Relaxed structures from a DFT study of MoONCl3 adsorbed on Mo/N-terminated β-Mo2N(001)

They can include metastable forms and reference structures, such as a clean host or a free molecule. Learned potentials proposed many of the starting structures, and made any amorphous part.

A slab (Cl3Mo73N37O), relaxed in rev-vdW-DF2 with the first 72 atoms held:
114
Lattice="12.0037 0 0 -3.0009 9.0027 0 0 0 27.5" pbc="T T F"
Mo 1.511 1.5 6
Mo 7.512 1.5 6
Mo -1.49 4.501 6
Mo 4.511 4.501 6
Mo 1.51 7.502 6
Mo 7.512 7.502 6
N 0.01 0 6.094
N 6.012 0 6.094
N 3.011 3.001 6.094
N 9.013 3.001 6.094
N 0.01 6.002 6.094
N 6.012 6.002 6.094
Mo 4.511 1.5 6.189
Mo 10.513 1.5 6.189
Mo 1.511 4.501 6.189
Mo 7.512 4.501 6.189
Mo -1.49 7.502 6.189
Mo 4.511 7.502 6.189
Mo 3.011 0 7.997
Mo 9.013 0 7.997
Mo 0.01 3.001 7.997
Mo 6.012 3.001 7.997
Mo 3.011 6.002 7.997
Mo 9.013 6.002 7.997
N 1.511 1.5 8.091
N 7.512 1.5 8.091
N -1.49 4.501 8.091
N 4.511 4.501 8.091
N 1.51 7.502 8.091
N 7.512 7.502 8.091
Mo 0.01 0 8.185
Mo 6.012 0 8.185
Mo 3.011 3.001 8.185
Mo 9.013 3.001 8.185
Mo 0.01 6.002 8.185
Mo 6.012 6.002 8.185
Mo 4.511 1.5 9.993
Mo 10.513 1.5 9.993
Mo 1.511 4.501 9.993
Mo 7.512 4.501 9.993
Mo -1.49 7.502 9.993
Mo 4.511 7.502 9.993
N 3.011 0 10.088
N 9.013 0 10.088
N 0.01 3.001 10.088
N 6.012 3.001 10.088
N 3.011 6.002 10.088
N 9.013 6.002 10.088
Mo 1.511 1.5 10.182
Mo 7.512 1.5 10.182
Mo -1.49 4.501 10.182
Mo 4.511 4.501 10.182
Mo 1.51 7.502 10.182
Mo 7.512 7.502 10.182
Mo 0.01 0 11.99
Mo 6.012 0 11.99
Mo 3.011 3.001 11.99
Mo 9.013 3.001 11.99
Mo 0.01 6.002 11.99
Mo 6.012 6.002 11.99
N 4.511 1.5 12.084
N 10.513 1.5 12.084
N 1.511 4.501 12.084
N 7.512 4.501 12.084
N -1.49 7.502 12.084
N 4.511 7.502 12.084
Mo 3.011 0 12.178
Mo 9.013 0 12.178
Mo 0.01 3.001 12.178
Mo 6.012 3.001 12.178
Mo 3.011 6.002 12.178
Mo 9.013 6.002 12.178
N 9.058 2.954 14.041
N 0.008 6.003 14.043
N -2.972 8.973 14.047
N 5.981 0.025 14.062
N 3.004 3.009 14.06
Mo -1.479 4.493 14.053
N 6.012 5.999 14.097
Mo 1.514 1.498 14.164
Mo 7.506 1.519 14.16
Mo 10.551 1.484 14.241
Mo 7.538 4.362 14.217
Mo 4.543 4.538 14.181
Mo -1.457 7.536 14.237
Mo 1.479 7.517 14.162
Mo 4.498 7.528 14.23
Mo 7.474 7.471 14.151
Mo 4.493 1.502 14.267
Mo 1.491 4.488 14.258
Mo 0.04 0.014 16.036
Mo 3.027 0.009 15.974
Mo 9.037 0.028 15.974
Mo 0.029 2.985 15.962
Mo 2.992 2.988 16.049
Mo 0.021 6.024 16.043
Mo 2.953 5.999 15.98
Mo 6.002 2.995 16.081
N -1.413 4.46 16.132
Mo 8.992 5.987 16.129
Mo 3.04 8.939 16.051
Mo 8.989 2.953 16.184
N 7.143 4.856 16.198
N 7.499 1.431 16.285
N 4.395 4.514 16.291
Mo 5.717 6.283 16.257
N 7.521 7.596 16.259
N 1.531 1.482 16.36
N 1.494 7.521 16.358
Mo 7.839 4.555 18.053
O 9.052 3.141 18.161
Cl 9.57 6.187 18.532
Cl 6.003 2.964 18.586
Cl 6.02 6.294 18.707

A slab (Cl3Mo73N37O), relaxed in rev-vdW-DF2 with the first 72 atoms held:
114
Lattice="12.0037 0 0 -3.0009 9.0027 0 0 0 27.5" pbc="T T F"
Mo 1.511 1.5 6
Mo 7.512 1.5 6
Mo -1.49 4.501 6
Mo 4.511 4.501 6
Mo 1.51 7.502 6
Mo 7.512 7.502 6
N 0.01 0 6.094
N 6.012 0 6.094
N 3.011 3.001 6.094
N 9.013 3.001 6.094
N 0.01 6.002 6.094
N 6.012 6.002 6.094
Mo 4.511 1.5 6.189
Mo 10.513 1.5 6.189
Mo 1.511 4.501 6.189
Mo 7.512 4.501 6.189
Mo -1.49 7.502 6.189
Mo 4.511 7.502 6.189
Mo 3.011 0 7.997
Mo 9.013 0 7.997
Mo 0.01 3.001 7.997
Mo 6.012 3.001 7.997
Mo 3.011 6.002 7.997
Mo 9.013 6.002 7.997
N 1.511 1.5 8.091
N 7.512 1.5 8.091
N -1.49 4.501 8.091
N 4.511 4.501 8.091
N 1.51 7.502 8.091
N 7.512 7.502 8.091
Mo 0.01 0 8.185
Mo 6.012 0 8.185
Mo 3.011 3.001 8.185
Mo 9.013 3.001 8.185
Mo 0.01 6.002 8.185
Mo 6.012 6.002 8.185
Mo 4.511 1.5 9.993
Mo 10.513 1.5 9.993
Mo 1.511 4.501 9.993
Mo 7.512 4.501 9.993
Mo -1.49 7.502 9.993
Mo 4.511 7.502 9.993
N 3.011 0 10.088
N 9.013 0 10.088
N 0.01 3.001 10.088
N 6.012 3.001 10.088
N 3.011 6.002 10.088
N 9.013 6.002 10.088
Mo 1.511 1.5 10.182
Mo 7.512 1.5 10.182
Mo -1.49 4.501 10.182
Mo 4.511 4.501 10.182
Mo 1.51 7.502 10.182
Mo 7.512 7.502 10.182
Mo 0.01 0 11.99
Mo 6.012 0 11.99
Mo 3.011 3.001 11.99
Mo 9.013 3.001 11.99
Mo 0.01 6.002 11.99
Mo 6.012 6.002 11.99
N 4.511 1.5 12.084
N 10.513 1.5 12.084
N 1.511 4.501 12.084
N 7.512 4.501 12.084
N -1.49 7.502 12.084
N 4.511 7.502 12.084
Mo 3.011 0 12.178
Mo 9.013 0 12.178
Mo 0.01 3.001 12.178
Mo 6.012 3.001 12.178
Mo 3.011 6.002 12.178
Mo 9.013 6.002 12.178
N 0.005 0.01 14.045
N 6.024 0.011 14.047
N 3.026 2.992 14.044
N 8.999 3.01 14.041
Mo -1.493 4.512 14.027
N 0.012 6.001 14.049
Mo 1.503 1.482 14.103
N 6.01 6.011 14.06
Mo 1.508 7.499 14.098
Mo 7.531 1.517 14.181
Mo 4.52 4.486 14.164
Mo 7.468 4.483 14.247
Mo -1.472 7.494 14.239
Mo 7.543 7.521 14.159
Mo 4.537 1.526 14.259
Mo 10.489 1.521 14.252
Mo 1.48 4.494 14.258
Mo 4.529 7.516 14.264
Mo 0.015 2.991 15.929
Mo 3.01 5.995 15.948
Mo 5.982 2.996 15.967
Mo 2.973 3.053 16.03
Mo 5.961 6.003 16.05
Mo 9.008 5.969 16.028
Mo 3.03 8.994 16.038
Mo 6.003 9.001 15.987
Mo 8.904 3.058 16.079
N -1.459 4.463 16.087
Mo -2.965 8.91 16.134
Mo -0.016 8.983 16.061
N 1.495 1.532 16.201
N 1.581 7.485 16.221
N 7.483 1.493 16.339
N 4.5 4.486 16.348
Mo -0.046 6.088 16.252
N 7.45 7.482 16.261
Cl 8.352 4.522 18.05
O -0.099 6.04 18.102
N -0.152 8.864 18.069
Mo -1.332 7.594 18.218
Cl 11.748 0.206 18.53
Cl -1.901 6.831 20.348

A slab (Cl3Mo73N37O), relaxed in rev-vdW-DF2 with the first 72 atoms held:
114
Lattice="12.0037 0 0 -3.0009 9.0027 0 0 0 27.5" pbc="T T F"
Mo 1.511 1.5 6
Mo 7.512 1.5 6
Mo -1.49 4.501 6
Mo 4.511 4.501 6
Mo 1.51 7.502 6
Mo 7.512 7.502 6
N 0.01 0 6.094
N 6.012 0 6.094
N 3.011 3.001 6.094
N 9.013 3.001 6.094
N 0.01 6.002 6.094
N 6.012 6.002 6.094
Mo 4.511 1.5 6.189
Mo 10.513 1.5 6.189
Mo 1.511 4.501 6.189
Mo 7.512 4.501 6.189
Mo -1.49 7.502 6.189
Mo 4.511 7.502 6.189
Mo 3.011 0 7.997
Mo 9.013 0 7.997
Mo 0.01 3.001 7.997
Mo 6.012 3.001 7.997
Mo 3.011 6.002 7.997
Mo 9.013 6.002 7.997
N 1.511 1.5 8.091
N 7.512 1.5 8.091
N -1.49 4.501 8.091
N 4.511 4.501 8.091
N 1.51 7.502 8.091
N 7.512 7.502 8.091
Mo 0.01 0 8.185
Mo 6.012 0 8.185
Mo 3.011 3.001 8.185
Mo 9.013 3.001 8.185
Mo 0.01 6.002 8.185
Mo 6.012 6.002 8.185
Mo 4.511 1.5 9.993
Mo 10.513 1.5 9.993
Mo 1.511 4.501 9.993
Mo 7.512 4.501 9.993
Mo -1.49 7.502 9.993
Mo 4.511 7.502 9.993
N 3.011 0 10.088
N 9.013 0 10.088
N 0.01 3.001 10.088
N 6.012 3.001 10.088
N 3.011 6.002 10.088
N 9.013 6.002 10.088
Mo 1.511 1.5 10.182
Mo 7.512 1.5 10.182
Mo -1.49 4.501 10.182
Mo 4.511 4.501 10.182
Mo 1.51 7.502 10.182
Mo 7.512 7.502 10.182
Mo 0.01 0 11.99
Mo 6.012 0 11.99
Mo 3.011 3.001 11.99
Mo 9.013 3.001 11.99
Mo 0.01 6.002 11.99
Mo 6.012 6.002 11.99
N 4.511 1.5 12.084
N 10.513 1.5 12.084
N 1.511 4.501 12.084
N 7.512 4.501 12.084
N -1.49 7.502 12.084
N 4.511 7.502 12.084
Mo 3.011 0 12.178
Mo 9.013 0 12.178
Mo 0.01 3.001 12.178
Mo 6.012 3.001 12.178
Mo 3.011 6.002 12.178
Mo 9.013 6.002 12.178
N 3.063 2.96 14.04
N 6.033 6.001 14.049
N 3.039 8.983 14.047
N -0.006 0.038 14.061
N 9.022 3.015 14.063
Mo 4.537 4.478 14.11
N 0.015 5.995 14.089
Mo 1.486 7.472 14.124
Mo 1.506 1.523 14.165
Mo 4.551 1.481 14.244
Mo 7.511 1.496 14.165
Mo 1.647 4.476 14.197
Mo -1.48 4.56 14.201
Mo -1.499 7.532 14.233
Mo 4.548 7.525 14.245
Mo 7.494 7.519 14.159
Mo 10.491 1.497 14.252
Mo 7.508 4.484 14.265
Mo 3.052 0.021 15.97
Mo 9.029 0.011 15.973
Mo 6.037 2.995 15.976
Mo 5.978 6.011 16.042
Mo 8.945 6.011 15.995
Mo 9.008 8.941 16.05
Mo 3.041 8.971 16.037
Mo 2.992 2.914 16.121
Mo 8.993 2.96 16.056
N 1.125 4.777 16.135
Mo 3.048 6.015 16.104
Mo -0.017 3.011 16.2
N 4.568 4.437 16.218
N 1.49 7.552 16.233
N 1.489 1.395 16.276
N 10.356 4.507 16.318
Mo -0.29 6.216 16.261
N 7.512 1.463 16.355
N 7.462 7.503 16.354
Mo 1.463 4.495 18.065
O 2.785 5.803 18.067
Cl -0.207 2.748 18.64
Cl 3.15 2.802 18.586
Cl -0.27 6.21 18.726

A slab (Cl3Mo73N37O), relaxed in rev-vdW-DF2 with the first 72 atoms held:
114
Lattice="12.0037 0 0 -3.0009 9.0027 0 0 0 27.5" pbc="T T F"
Mo 1.511 1.5 6
Mo 7.512 1.5 6
Mo -1.49 4.501 6
Mo 4.511 4.501 6
Mo 1.51 7.502 6
Mo 7.512 7.502 6
N 0.01 0 6.094
N 6.012 0 6.094
N 3.011 3.001 6.094
N 9.013 3.001 6.094
N 0.01 6.002 6.094
N 6.012 6.002 6.094
Mo 4.511 1.5 6.189
Mo 10.513 1.5 6.189
Mo 1.511 4.501 6.189
Mo 7.512 4.501 6.189
Mo -1.49 7.502 6.189
Mo 4.511 7.502 6.189
Mo 3.011 0 7.997
Mo 9.013 0 7.997
Mo 0.01 3.001 7.997
Mo 6.012 3.001 7.997
Mo 3.011 6.002 7.997
Mo 9.013 6.002 7.997
N 1.511 1.5 8.091
N 7.512 1.5 8.091
N -1.49 4.501 8.091
N 4.511 4.501 8.091
N 1.51 7.502 8.091
N 7.512 7.502 8.091
Mo 0.01 0 8.185
Mo 6.012 0 8.185
Mo 3.011 3.001 8.185
Mo 9.013 3.001 8.185
Mo 0.01 6.002 8.185
Mo 6.012 6.002 8.185
Mo 4.511 1.5 9.993
Mo 10.513 1.5 9.993
Mo 1.511 4.501 9.993
Mo 7.512 4.501 9.993
Mo -1.49 7.502 9.993
Mo 4.511 7.502 9.993
N 3.011 0 10.088
N 9.013 0 10.088
N 0.01 3.001 10.088
N 6.012 3.001 10.088
N 3.011 6.002 10.088
N 9.013 6.002 10.088
Mo 1.511 1.5 10.182
Mo 7.512 1.5 10.182
Mo -1.49 4.501 10.182
Mo 4.511 4.501 10.182
Mo 1.51 7.502 10.182
Mo 7.512 7.502 10.182
Mo 0.01 0 11.99
Mo 6.012 0 11.99
Mo 3.011 3.001 11.99
Mo 9.013 3.001 11.99
Mo 0.01 6.002 11.99
Mo 6.012 6.002 11.99
N 4.511 1.5 12.084
N 10.513 1.5 12.084
N 1.511 4.501 12.084
N 7.512 4.501 12.084
N -1.49 7.502 12.084
N 4.511 7.502 12.084
Mo 3.011 0 12.178
Mo 9.013 0 12.178
Mo 0.01 3.001 12.178
Mo 6.012 3.001 12.178
Mo 3.011 6.002 12.178
Mo 9.013 6.002 12.178
N 3.016 3.003 14.041
N 9.001 3.014 14.039
N 5.991 6.02 14.019
Mo 7.515 7.498 13.998
N -2.992 8.993 14.047
N 6.01 0.001 14.056
Mo 1.496 1.5 14.108
Mo 7.511 1.536 14.118
Mo 10.496 4.48 14.146
N 0.025 5.984 14.052
Mo 4.516 4.525 14.156
Mo 1.521 7.491 14.166
Mo 4.532 1.514 14.262
Mo 10.53 1.486 14.256
Mo 1.541 4.525 14.255
Mo 7.488 4.523 14.269
Mo -1.516 7.477 14.259
Mo 4.481 7.458 14.259
Mo 0.03 8.997 15.944
Mo 3.03 2.984 16.029
Mo 5.987 2.985 15.982
Mo 0.001 6.037 16.038
Mo 2.996 6.001 15.97
Mo 9.013 6.026 15.952
Mo 2.972 8.982 16.045
Mo 9.051 0.046 16.076
Mo 9.07 2.94 16.122
Mo -0.021 2.964 16.085
Mo 6.011 5.907 16.116
N 7.503 7.47 16.071
N 1.585 1.487 16.226
N 7.437 1.52 16.217
N -1.496 4.543 16.242
Mo 0.009 0.067 16.26
N 4.456 4.487 16.305
N 1.509 7.488 16.366
O 9.075 0.084 18.03
N 11.88 0.089 18.142
Mo 10.487 1.293 18.068
Cl 6.494 5.684 18.398
Cl 0.155 3.135 18.529
Cl 8.822 3.153 18.56

A slab (Cl3Mo73N37O), relaxed in rev-vdW-DF2 with the first 72 atoms held:
114
Lattice="12.0037 0 0 -3.0009 9.0027 0 0 0 27.5" pbc="T T F"
Mo 1.511 1.5 6
Mo 7.512 1.5 6
Mo -1.49 4.501 6
Mo 4.511 4.501 6
Mo 1.51 7.502 6
Mo 7.512 7.502 6
N 0.01 0 6.094
N 6.012 0 6.094
N 3.011 3.001 6.094
N 9.013 3.001 6.094
N 0.01 6.002 6.094
N 6.012 6.002 6.094
Mo 4.511 1.5 6.189
Mo 10.513 1.5 6.189
Mo 1.511 4.501 6.189
Mo 7.512 4.501 6.189
Mo -1.49 7.502 6.189
Mo 4.511 7.502 6.189
Mo 3.011 0 7.997
Mo 9.013 0 7.997
Mo 0.01 3.001 7.997
Mo 6.012 3.001 7.997
Mo 3.011 6.002 7.997
Mo 9.013 6.002 7.997
N 1.511 1.5 8.091
N 7.512 1.5 8.091
N -1.49 4.501 8.091
N 4.511 4.501 8.091
N 1.51 7.502 8.091
N 7.512 7.502 8.091
Mo 0.01 0 8.185
Mo 6.012 0 8.185
Mo 3.011 3.001 8.185
Mo 9.013 3.001 8.185
Mo 0.01 6.002 8.185
Mo 6.012 6.002 8.185
Mo 4.511 1.5 9.993
Mo 10.513 1.5 9.993
Mo 1.511 4.501 9.993
Mo 7.512 4.501 9.993
Mo -1.49 7.502 9.993
Mo 4.511 7.502 9.993
N 3.011 0 10.088
N 9.013 0 10.088
N 0.01 3.001 10.088
N 6.012 3.001 10.088
N 3.011 6.002 10.088
N 9.013 6.002 10.088
Mo 1.511 1.5 10.182
Mo 7.512 1.5 10.182
Mo -1.49 4.501 10.182
Mo 4.511 4.501 10.182
Mo 1.51 7.502 10.182
Mo 7.512 7.502 10.182
Mo 0.01 0 11.99
Mo 6.012 0 11.99
Mo 3.011 3.001 11.99
Mo 9.013 3.001 11.99
Mo 0.01 6.002 11.99
Mo 6.012 6.002 11.99
N 4.511 1.5 12.084
N 10.513 1.5 12.084
N 1.511 4.501 12.084
N 7.512 4.501 12.084
N -1.49 7.502 12.084
N 4.511 7.502 12.084
Mo 3.011 0 12.178
Mo 9.013 0 12.178
Mo 0.01 3.001 12.178
Mo 6.012 3.001 12.178
Mo 3.011 6.002 12.178
Mo 9.013 6.002 12.178
N -0.03 6.061 14.046
N 3.044 8.993 14.047
N -0.005 0.037 14.059
N 3.003 3.009 14.087
N 9.024 3.013 14.063
Mo 4.493 4.462 14.139
N 6.022 5.995 14.053
Mo 1.518 7.512 14.094
Mo 1.554 1.527 14.195
Mo 4.519 1.48 14.238
Mo 7.532 1.48 14.159
Mo -1.487 4.528 14.173
Mo 1.472 4.626 14.201
Mo -1.529 7.529 14.24
Mo 7.51 7.498 14.164
Mo 10.489 1.488 14.252
Mo 7.527 4.514 14.261
Mo 4.536 7.513 14.251
Mo 6.006 0.029 16.038
Mo 9.01 0.004 15.971
Mo 6.067 3.008 15.97
Mo 5.978 6.02 16.044
Mo 8.965 6.028 15.984
Mo 0.001 8.951 15.979
Mo 8.967 8.994 16.05
Mo 8.993 2.976 16.054
N 1.806 4.127 16.141
Mo -0.087 5.971 16.123
Mo 3.025 6.032 16.1
Mo 0.013 2.98 16.184
N 4.599 4.45 16.247
N 1.492 7.534 16.205
N 1.497 1.379 16.31
Mo 3.249 2.714 16.259
N 10.386 4.514 16.28
N 7.519 1.472 16.354
N 7.467 7.51 16.358
Mo 1.509 4.476 18.062
O 2.827 5.782 18.073
Cl -0.238 2.808 18.633
Cl -0.176 6.165 18.586
Cl 3.218 2.719 18.722

A slab (Cl3Mo73N37O), relaxed in rev-vdW-DF2 with the first 72 atoms held:
114
Lattice="12.0037 0 0 -3.0009 9.0027 0 0 0 27.5" pbc="T T F"
Mo 1.511 1.5 6
Mo 7.512 1.5 6
Mo -1.49 4.501 6
Mo 4.511 4.501 6
Mo 1.51 7.502 6
Mo 7.512 7.502 6
N 0.01 0 6.094
N 6.012 0 6.094
N 3.011 3.001 6.094
N 9.013 3.001 6.094
N 0.01 6.002 6.094
N 6.012 6.002 6.094
Mo 4.511 1.5 6.189
Mo 10.513 1.5 6.189
Mo 1.511 4.501 6.189
Mo 7.512 4.501 6.189
Mo -1.49 7.502 6.189
Mo 4.511 7.502 6.189
Mo 3.011 0 7.997
Mo 9.013 0 7.997
Mo 0.01 3.001 7.997
Mo 6.012 3.001 7.997
Mo 3.011 6.002 7.997
Mo 9.013 6.002 7.997
N 1.511 1.5 8.091
N 7.512 1.5 8.091
N -1.49 4.501 8.091
N 4.511 4.501 8.091
N 1.51 7.502 8.091
N 7.512 7.502 8.091
Mo 0.01 0 8.185
Mo 6.012 0 8.185
Mo 3.011 3.001 8.185
Mo 9.013 3.001 8.185
Mo 0.01 6.002 8.185
Mo 6.012 6.002 8.185
Mo 4.511 1.5 9.993
Mo 10.513 1.5 9.993
Mo 1.511 4.501 9.993
Mo 7.512 4.501 9.993
Mo -1.49 7.502 9.993
Mo 4.511 7.502 9.993
N 3.011 0 10.088
N 9.013 0 10.088
N 0.01 3.001 10.088
N 6.012 3.001 10.088
N 3.011 6.002 10.088
N 9.013 6.002 10.088
Mo 1.511 1.5 10.182
Mo 7.512 1.5 10.182
Mo -1.49 4.501 10.182
Mo 4.511 4.501 10.182
Mo 1.51 7.502 10.182
Mo 7.512 7.502 10.182
Mo 0.01 0 11.99
Mo 6.012 0 11.99
Mo 3.011 3.001 11.99
Mo 9.013 3.001 11.99
Mo 0.01 6.002 11.99
Mo 6.012 6.002 11.99
N 4.511 1.5 12.084
N 10.513 1.5 12.084
N 1.511 4.501 12.084
N 7.512 4.501 12.084
N -1.49 7.502 12.084
N 4.511 7.502 12.084
Mo 3.011 0 12.178
Mo 9.013 0 12.178
Mo 0.01 3.001 12.178
Mo 6.012 3.001 12.178
Mo 3.011 6.002 12.178
Mo 9.013 6.002 12.178
N 3.009 3.002 14.043
N 0.029 5.972 14.048
N -2.946 8.955 14.041
N 6.005 0.009 14.059
Mo 1.523 1.491 14.051
N 9.012 2.998 14.098
N 5.981 6.027 14.062
Mo 10.54 1.361 14.217
Mo 7.543 1.538 14.18
Mo 1.544 4.536 14.237
Mo 4.48 4.515 14.163
Mo 7.497 4.525 14.23
Mo 10.475 4.468 14.153
Mo -1.451 7.487 14.24
Mo 1.516 7.5 14.163
Mo 7.506 7.521 14.159
Mo 4.493 1.488 14.258
Mo 4.493 7.503 14.267
Mo 3.021 3.025 16.043
Mo 5.954 2.998 15.982
Mo 0.039 6.017 16.037
Mo 3.027 6.011 15.975
Mo 9.038 6.029 15.973
Mo 0.028 8.987 15.962
Mo 2.992 8.99 16.049
N 1.589 1.458 16.131
Mo -0.009 2.986 16.127
Mo 6.041 5.939 16.051
Mo 6.002 8.998 16.081
N 10.147 1.857 16.198
Mo 8.987 8.953 16.184
N 7.397 1.514 16.289
Mo 8.722 3.286 16.258
N -1.481 4.595 16.262
N 7.499 7.432 16.285
N 4.495 4.521 16.359
N 1.532 7.484 16.36
Mo 10.841 1.553 18.051
O 0.049 0.139 18.16
Cl 0.572 3.184 18.531
Cl 6.005 8.963 18.586
Cl 9.025 3.293 18.708
